Relaxed structures: amorphous Si50Ca27Al23 oxide

A learned potential made each cell by melting and quenching, and DFT then relaxed it at 0 K.

A cell of the glass, with its volume free (Al8Ca10O60Si19), relaxed in r2SCAN+rVV10:
97
Lattice="11.0445 0 0 0 11.0445 0 0 0 11.0445" pbc="T T T"
O 8.274 5.548 0.007
O 2.691 2.234 0.07
O 5.959 6.921 0.073
Si 2.142 6.117 0.184
O 4.103 9.776 0.612
Ca 7.462 0.776 0.905
Al 3.171 3.621 1.034
O 8.408 7.839 1.026
O 7.325 3.23 1.109
O 3.312 5.401 1.167
O 0.886 6.252 1.179
Si 10.981 0.284 1.402
Ca 4.412 7.67 1.481
Ca 3.659 0.728 1.582
O 9.486 10.763 1.573
O 4.665 3.003 1.67
Ca 9.816 6.199 1.866
Al 8.884 9.184 2.04
O 1.049 10.329 2.034
O 11.018 1.769 2.084
Si 6.147 3.194 2.243
O 1.881 3.597 2.255
O 7.306 9.871 2.447
O 10.317 8.485 2.821
O 6.523 1.752 2.93
Si 0.947 2.587 3.066
O 6.261 4.47 3.205
Ca 2.023 5.626 3.233
O 1.959 8.105 3.212
Si 0.719 9.185 3.204
O 8.791 5.286 3.543
O 5.716 8.045 3.549
O 1.934 1.5 3.782
Si 6.504 9.432 3.787
O 0.201 3.577 4.147
O 5.394 10.566 4.179
Si 7.459 4.87 4.277
Al 5.781 1.204 4.41
O 3.814 6.525 4.415
O 4.329 2.115 4.573
O 0.698 9.961 4.599
Al 2.681 7.791 4.83
Al 5.375 7.038 5.018
O 7.562 9.256 4.999
Si 2.857 1.884 5.117
O 6.798 6.021 5.216
O 7.569 3.551 5.265
O 1.413 6.765 5.484
O 2.216 3.299 5.642
O 3.114 9.166 5.726
Si 0.593 3.489 5.758
O 6.53 1.213 5.98
Al 1.751 10.238 5.97
O 9.325 0.221 6.226
O 2.69 0.696 6.188
Al 8.537 9.776 6.319
O 10.893 2.231 6.352
Si 7.122 2.626 6.511
O 0.238 4.797 6.624
O 5.404 7.86 6.587
Ca 4.969 10.051 6.687
O 9.568 8.431 6.792
Si 1.15 6.123 6.923
Si 9.728 1.447 7.147
Ca 7.53 7.101 7.102
O 0.891 9.676 7.334
O 8.44 2.415 7.423
O 5.911 3.284 7.403
O 2.543 5.638 7.684
O 7.408 9.667 7.72
Si 10.85 8.609 7.81
O 0.394 7.085 7.958
O 6.175 5.841 8.331
O 2.047 3.012 8.407
O 10.337 1.052 8.578
Si 5.839 4.339 8.649
Si 2.647 4.429 8.779
O 4.122 10.536 8.909
Ca 4.639 7.373 9.014
Ca 3.764 1.718 9.163
O 4.254 4.223 9.17
O 10.347 9.134 9.245
Si 7.565 9.409 9.31
O 7.94 7.797 9.509
Al 10.122 10.777 9.684
O 6.821 3.711 9.757
O 6.081 9.351 9.968
Ca 0.452 2.619 10.065
O 1.827 4.874 10.144
O 8.373 10.587 10.092
Si 4.858 10.374 10.355
O 2.945 7.295 10.526
O 9.402 3.198 10.593
Si 8.027 3.924 10.826
O 0.169 0.439 10.869
O 5.386 0.793 10.857
Si 7.531 7.029 10.944

A cell of the glass, with its volume free (Al10Ca10O63Si19), relaxed in r2SCAN+rVV10:
102
Lattice="11.1702 0 0 0 11.1702 0 0 0 11.1702" pbc="T T T"
O 10.485 9.361 0.361
O 9.97 0.95 0.53
Si 9.878 2.576 0.623
O 2.907 5.049 0.683
Ca 5.113 5.507 0.703
O 8.309 2.9 0.776
O 10.428 6.031 0.768
O 3.163 1.024 0.972
O 5.867 3.281 1.176
O 5.385 7.794 1.236
Si 4.264 8.999 1.19
O 2.815 8.481 1.741
O 10.814 3.102 1.795
Ca 1.976 3.352 1.805
O 8.074 8.969 1.916
O 7.066 5.979 1.97
Al 9.804 9.019 1.951
O 4.907 10.226 2.067
Al 6.884 7.705 2.153
Si 10.541 6.129 2.341
Al 3.891 0.491 2.578
Si 5.974 2.886 2.765
O 10.594 7.69 2.799
O 10.678 10.267 2.821
O 0.838 5.555 2.913
O 5.602 1.334 2.989
O 9.444 5.284 3.237
Al 7.702 5.135 3.317
O 4.916 3.943 3.397
O 3.042 1.905 3.513
O 7.421 3.343 3.472
Ca 6.732 10.42 3.492
Ca 1.599 8.858 3.561
O 2.824 10.674 3.669
Ca 10.16 3.176 3.888
O 6.697 8.024 3.892
O 0.426 1.416 3.962
Si 10.775 0.009 4.114
O 9.182 0.455 4.444
O 2.317 4.17 4.428
Si 1.427 5.459 4.413
Al 3.741 3.196 4.452
Al 2.03 0.758 4.611
O 6.97 5.615 4.879
O 2.216 6.792 4.952
Si 6.358 7.12 5.172
O 0.562 10.479 5.224
O 4.743 7.117 5.337
O 0.129 5.228 5.379
O 6.165 10.168 5.569
O 4.599 2.737 5.863
Ca 6.664 3.445 5.869
Si 8.873 0.967 5.972
O 9.549 2.462 6.069
Si 3.412 6.779 6.128
O 7.29 1.209 6.234
O 2.357 1.168 6.293
O 9.312 6.69 6.375
O 6.913 7.567 6.644
Si 10.694 5.93 6.703
O 3.513 5.326 6.824
Si 6.303 11.094 6.825
O 9.526 11.091 6.978
Al 3.761 1.785 7.145
O 2.971 7.84 7.262
O 0.521 6.953 7.43
O 4.987 0.577 7.484
Si 8.238 7.242 7.486
Ca 0.82 0.058 7.607
Al 9.817 3.136 7.686
O 5.88 4.616 7.767
O 10.355 4.78 7.759
O 8.121 3.41 8.086
Si 4.239 4.585 8.1
Si 1.65 7.833 8.23
O 7.089 10.524 8.158
O 0.101 2.311 8.341
O 3.652 3.122 8.29
O 8.908 8.426 8.319
Al 8.799 10.174 8.322
O 7.968 6.041 8.619
O 1.187 9.284 8.616
Si 7.217 4.581 8.719
O 2.993 0.686 9.343
O 4.079 5.463 9.444
O 9.926 10.851 9.448
O 1.194 4.604 9.493
Si 0.588 3.137 9.662
O 1.811 7.048 9.679
Ca 5.151 11.09 9.711
Ca 10.441 6.004 9.851
O 6.826 4.29 10.26
Al 2.511 5.494 10.25
O 6.506 1.561 10.359
O 10.281 3.364 10.381
Si 2.33 0.948 10.758
O 1.522 2.398 10.754
O 3.996 9.461 10.83
Si 10.58 10.854 10.901
O 1.044 11.077 10.887
Ca 1.766 8.919 10.962
Si 6.899 2.849 11.135

A cell of the glass, with its volume free (Al8Ca11O61Si19), relaxed in r2SCAN+rVV10:
99
Lattice="11.0924 0 0 0 11.0924 0 0 0 11.0924" pbc="T T T"
Si 4.441 2.392 0.244
Ca 10.318 3.548 0.642
O 9.812 1.133 0.81
O 1.313 2.058 0.807
O 3.464 3.657 0.786
O 3.069 7.86 0.841
O 8.426 4.583 0.865
O 9.196 9.564 1.035
O 5.399 10.242 1.114
O 1.067 4.591 1.498
O 6.217 5.698 1.543
Ca 6.858 8.291 1.47
Si 1.994 3.292 1.566
O 4.918 1.74 1.684
O 3.03 10.932 1.825
Si 7.77 5.467 2.038
Al 9.915 10.891 1.971
Si 4.645 0.181 2.059
O 8.452 6.89 2.356
Si 3.257 7.824 2.422
O 0.46 10.552 2.377
Ca 4.549 4.721 2.69
O 2.804 6.307 2.92
O 4.769 8.177 2.921
Si 1.923 10.423 2.928
O 2.588 2.94 3.028
O 2.227 8.827 3.205
O 7.206 9.348 3.437
O 9.148 0.126 3.519
O 7.892 4.71 3.546
O 4.82 11.037 3.702
Al 5.551 9.359 3.96
Si 2.064 6.204 4.449
Ca 9.452 6.766 4.415
Si 8.385 10.028 4.366
O 2.164 11.024 4.415
Si 1.961 3.032 4.569
O 5.466 4.96 4.638
O 0.624 6.861 4.584
O 0.472 2.546 4.668
O 9.524 8.965 4.807
Si 6.968 4.499 4.883
O 2.194 4.637 4.861
Al 3.632 0.633 5.117
O 7.029 2.904 5.236
O 3.241 6.876 5.315
O 3.186 2.32 5.4
Ca 0.639 9.108 5.456
Ca 9.974 1.395 5.572
O 5.43 8.978 5.625
O 7.619 10.766 5.577
O 7.695 5.489 6.04
Al 4.14 8.005 6.247
O 4.526 0.184 6.49
Ca 4.089 4.796 6.478
Al 6.209 10.637 6.667
O 2.868 9.045 6.828
Si 6.981 2.536 6.863
O 0.246 0.017 6.971
O 8.612 2.555 7.076
O 9.456 6.816 7.335
O 6.548 1.126 7.482
O 5.881 3.587 7.454
O 4.596 6.895 7.528
Si 8.106 5.987 7.567
O 0.626 8.161 7.604
O 10.943 3.787 7.723
O 2.408 4.803 7.821
O 6.61 9.585 8.004
Si 2.02 8.711 8.135
Ca 4.494 1.835 8.238
Si 1.085 0.334 8.271
Al 9.387 3.415 8.337
O 2.152 1.534 8.356
O 7.06 6.925 8.416
Si 1.038 4.514 8.54
O 8.33 4.783 8.635
Al 10.615 7.229 8.582
Si 6.67 8.404 9.009
O 1.857 10.106 8.976
Si 4.247 6.986 9.095
O 2.757 7.733 9.225
O 0.409 5.885 9.268
O 0.292 0.845 9.709
O 5.194 8.212 9.727
O 9.371 2.458 9.798
O 9.096 10.749 9.768
O 1.311 3.654 9.924
O 10.141 8.269 9.89
O 4.364 5.71 10.003
Al 1.777 1.972 10.149
Si 9.817 0.995 10.296
Ca 6.575 4.791 10.326
O 7.605 8.642 10.331
O 5.586 2.851 10.37
O 3.477 1.353 10.508
Si 9.112 9.293 10.541
Ca 3.587 9.726 10.805
Ca 2.182 5.848 10.958

A cell of the glass, with its volume free (Al8Ca10O60Si19), relaxed in r2SCAN+rVV10:
97
Lattice="10.9631 0 0 0 10.9631 0 0 0 10.9631" pbc="T T T"
O 4.197 2.263 0.002
Ca 9.33 4.082 0.172
O 2.034 6.481 0.15
O 8.788 10.783 0.219
Ca 2.982 4.332 0.269
Si 6.418 4.542 0.269
O 9.921 6.515 0.284
O 1.221 0.71 0.471
O 6.708 2.981 0.749
O 5.022 5.049 0.798
O 7.614 5.58 0.788
O 5.933 0.29 0.879
Si 5.452 1.83 0.893
O 8.033 8.329 0.867
O 0.082 2.929 1.245
Si 8.622 6.842 1.201
Al 1.475 10.069 1.218
Al 9.249 9.597 1.405
O 10.915 9.413 1.739
Ca 6.179 9.442 2.318
O 4.987 2.146 2.477
O 2.689 10.185 2.469
O 9.249 4.075 2.631
O 2.533 4.254 2.577
O 8.997 6.811 2.768
Al 10.293 2.733 2.879
O 8.413 9.933 2.909
Ca 4.706 4.368 3.139
O 9.211 1.429 3.315
Al 8.621 5.319 3.601
O 6.855 5.36 3.63
Si 8.226 0.296 3.824
O 6.567 0.443 3.756
Si 5.255 1.419 3.886
O 0.634 2.857 4.026
Si 1.856 4.003 4.012
O 6.175 8.026 3.957
Si 2.786 10.383 4.042
O 3.979 0.557 4.333
Si 6.056 6.512 4.491
O 1.146 5.289 4.744
O 4.59 5.939 4.736
O 3.384 8.992 4.715
O 5.686 2.673 4.832
O 1.398 10.742 4.77
Ca 10.445 9.379 4.884
O 2.933 3.444 5.115
O 8.546 10.692 5.311
O 9.307 5.321 5.367
O 6.935 6.515 5.893
Ca 1.505 1.749 5.966
Ca 7.019 8.888 5.962
Al 0.065 5.063 6.061
O 9.044 7.897 6.109
Si 3.598 8.839 6.304
Si 6.19 2.637 6.399
Si 8.499 6.422 6.36
O 7.718 2.211 6.491
Ca 3.696 5.075 6.6
O 4.915 8.017 6.782
O 3.882 10.34 6.844
Al 8.335 0.638 6.935
O 2.431 7.879 6.923
O 6.571 10.798 6.891
O 10.185 0.627 6.965
O 6.064 4.122 7.037
O 0.164 6.498 7.037
O 4.984 1.807 7.134
O 0.291 9.22 7.136
O 0.491 3.725 7.213
Si 5.132 0.217 7.519
Si 0.935 7.781 7.557
O 8.223 5.656 7.802
O 1.664 0.512 7.948
Si 0.267 10.73 7.85
Si 6.738 5.068 8.191
O 5.471 6.056 8.341
Si 5.33 7.677 8.377
O 2.585 4.703 8.565
O 6.724 8.384 8.59
Si 1.153 4.024 8.7
O 8.214 0.494 8.75
O 5.007 0.01 9.081
O 1.046 7.667 9.18
O 10.596 10.436 9.331
O 4.112 7.952 9.369
O 6.906 4.376 9.649
O 0.088 4.859 9.633
Si 9.39 0.432 9.834
O 1.45 2.754 9.816
Ca 3.021 0.575 9.866
Ca 6.778 10.097 9.999
O 10.007 1.918 10.158
Al 2.622 7.885 10.224
Al 0.45 6.413 10.375
O 2.41 9.448 10.861
Si 0.5 2.026 10.952

A cell of the glass, with its volume free (Al10Ca10O63Si19), relaxed in r2SCAN+rVV10:
102
Lattice="11.1393 0 0 0 11.1393 0 0 0 11.1393" pbc="T T T"
O 2.054 10.196 0.102
Ca 4.368 11.073 0.21
Si 3.878 5.709 0.395
O 6.501 9.461 0.581
O 8.914 4.84 0.845
O 8.968 1.093 0.86
Si 10.584 1.008 1.011
O 3.434 7.175 1.013
Si 7.344 1.289 1.074
O 7.123 2.908 1.308
Ca 7.684 7 1.371
Ca 2.364 3.109 1.473
O 4.421 4.612 1.486
Si 1.548 10.288 1.635
O 11.117 10.718 1.602
O 0.036 2.154 1.974
Si 8.126 4.032 1.998
O 2.624 0.359 2.138
O 4.587 9.474 2.139
Si 4.236 7.916 2.24
O 6.707 0.452 2.279
O 5.57 7.017 2.335
Al 6.376 9.869 2.314
O 1.664 8.945 2.532
O 7.117 5.103 2.664
O 7.904 8.914 2.709
Al 5.409 5.268 2.815
O 0.659 4.26 3.144
O 8.926 3.277 3.151
Al 10.59 2.991 3.407
Si 2.756 0.819 3.711
O 2.932 2.473 3.728
O 3.466 7.664 3.736
O 1.001 6.742 3.987
Si 1.849 8.136 3.961
O 4.371 5.074 4.132
O 1.277 0.444 4.215
Si 7.971 9.459 4.247
O 6.377 9.926 4.293
Si 0.791 5.196 4.45
O 3.9 0.144 4.558
O 9.019 10.562 4.688
O 10.579 2.103 4.951
Al 4.321 6.523 5.029
O 10.517 4.889 5.226
O 5.967 6.999 5.157
O 1.535 8.988 5.231
Si 2.857 3.198 5.273
O 2.033 4.597 5.311
O 8.275 8.226 5.269
Al 5.299 10.757 5.417
Si 0.633 1.173 5.54
Ca 8.601 1.26 5.912
Ca 10.468 9.067 5.921
O 4.266 3.179 5.978
Si 7.283 7.16 6.024
O 1.898 2.096 6.066
O 8.214 5.85 6.086
O 6.153 0.858 6.292
O 3.376 6.894 6.378
Si 9.755 5.522 6.54
O 0.247 0.049 6.579
O 4.635 9.718 6.648
Al 5.496 2.411 6.857
O 7.165 3.044 6.942
O 10.678 6.728 6.963
Ca 2.374 10.262 6.978
O 6.821 7.733 7.484
O 9.347 4.411 7.739
Al 5.514 8.863 7.816
Si 3.095 7.189 7.913
O 9.524 8.872 7.886
O 8.976 0.384 8.015
Si 7.772 3.988 8.115
O 2.076 8.386 8.203
O 4.883 2.231 8.524
O 6.733 5.158 8.468
O 2.618 5.838 8.633
O 4.588 7.551 8.607
Ca 7.002 0.908 8.809
Si 9.542 10.202 8.756
Ca 0.033 7.604 8.9
O 2.498 0.495 8.95
O 2.014 3.319 9.082
Al 6.04 6.557 9.184
O 6.056 9.85 9.161
Al 3.236 2.068 9.269
O 11.045 10.13 9.403
O 7.901 3.075 9.455
Si 1.773 4.829 9.555
O 0.261 5.313 9.738
Al 1.169 0.008 9.978
O 8.507 9.952 10.06
Ca 9.954 3.681 10.243
O 7.146 7.557 10.179
Si 7.093 9.197 10.27
O 5.068 5.714 10.449
Ca 5.704 3.32 10.581
O 0.19 1.328 10.731
O 6.42 1.051 10.914
O 3.682 2.098 10.992
O 2.497 4.973 11.063

A cell of the glass, with its volume free (Al8Ca11O61Si19), relaxed in r2SCAN+rVV10:
99
Lattice="10.9642 0 0 0 10.9642 0 0 0 10.9642" pbc="T T T"
Si 10.641 6.629 0.126
Ca 8.644 0.852 0.207
O 5.918 0.68 0.29
O 7.717 9.752 0.306
O 9.94 5.244 0.372
Si 8.142 8.199 0.367
O 5.668 3.268 0.475
O 5.108 8.814 0.53
Al 10.064 3.563 0.761
O 3.508 1.747 0.854
O 8.185 3.286 0.882
Si 5.092 1.837 1.034
O 1.093 3.371 1.032
Al 6.091 10.075 0.995
Si 2.139 7.998 1.084
O 1.709 9.537 1.14
O 0.867 6.968 1.162
Al 4.315 6.002 1.398
O 3.205 4.676 1.468
O 7.982 7.855 1.944
O 3.349 7.375 1.955
Ca 1.405 0.504 2.247
O 9.869 1.17 2.197
Si 2.001 4.011 2.293
O 5.735 5.842 2.316
O 5.675 1.759 2.593
O 10.089 3.643 2.634
O 5.828 10.132 2.749
Ca 6.608 3.918 2.919
O 9.725 6.205 2.868
O 2.434 2.755 3.202
O 1.156 5.032 3.269
Si 8.947 7.568 3.26
Si 9.755 2.15 3.471
Si 10.521 4.988 3.51
Ca 5.787 7.765 3.474
O 10.127 8.626 3.583
Si 5.474 0.466 3.672
O 1.21 10.284 4.039
O 8.303 2.656 4.091
O 3.959 0.675 4.162
O 7.859 7.387 4.377
Al 3.435 2.324 4.568
O 10.797 2.003 4.677
O 4.934 3.287 4.658
Si 0.27 9.158 4.667
O 6.499 0.391 4.93
O 9.97 4.748 5.009
O 1.258 7.883 5.227
Al 8.547 3.775 5.453
O 6.994 4.653 5.455
O 5.334 7.225 5.631
Ca 1.128 0.572 5.991
Si 5.638 3.889 5.978
O 10.574 9.805 5.991
O 2.572 2.379 6.069
Si 6.653 10.745 6.45
Ca 7.588 7.105 6.471
O 3 9.412 6.52
Ca 0.395 3.522 6.561
Si 2.094 8.065 6.602
O 7.238 9.276 6.613
O 4.536 4.863 6.697
Si 4.7 6.478 6.848
O 5.99 2.816 7.141
O 8.843 3.267 7.06
O 5.137 10.938 7.099
O 3.146 6.897 7.171
O 7.724 0.664 7.304
O 0.696 5.588 7.379
O 9.46 7.373 7.748
Ca 9.226 9.786 7.69
Si 3.951 10.025 7.737
Al 7.588 2.324 7.801
O 0.396 1.734 7.932
Ca 3.749 2.134 7.949
O 1.032 8.186 7.857
Si 10.933 6.858 8.033
O 5.826 6.51 8.131
O 2.974 0.044 8.539
O 4.533 8.826 8.634
Ca 2.382 5.585 9.112
Si 10.961 1.411 9.441
O 7.401 2.295 9.544
O 2.788 3.476 9.472
O 10.168 10.932 9.535
O 0.338 6.548 9.616
Si 6.237 6.227 9.695
O 6.969 4.824 9.84
Ca 1.393 9.876 9.837
Al 4.297 8.157 10.194
O 10.115 2.515 10.29
O 7.23 7.358 10.27
O 1.301 1.151 10.438
O 2.599 7.852 10.422
O 4.773 6.344 10.481
Si 7.111 3.428 10.645
Al 2.281 2.564 10.836
O 9.688 7.955 10.958
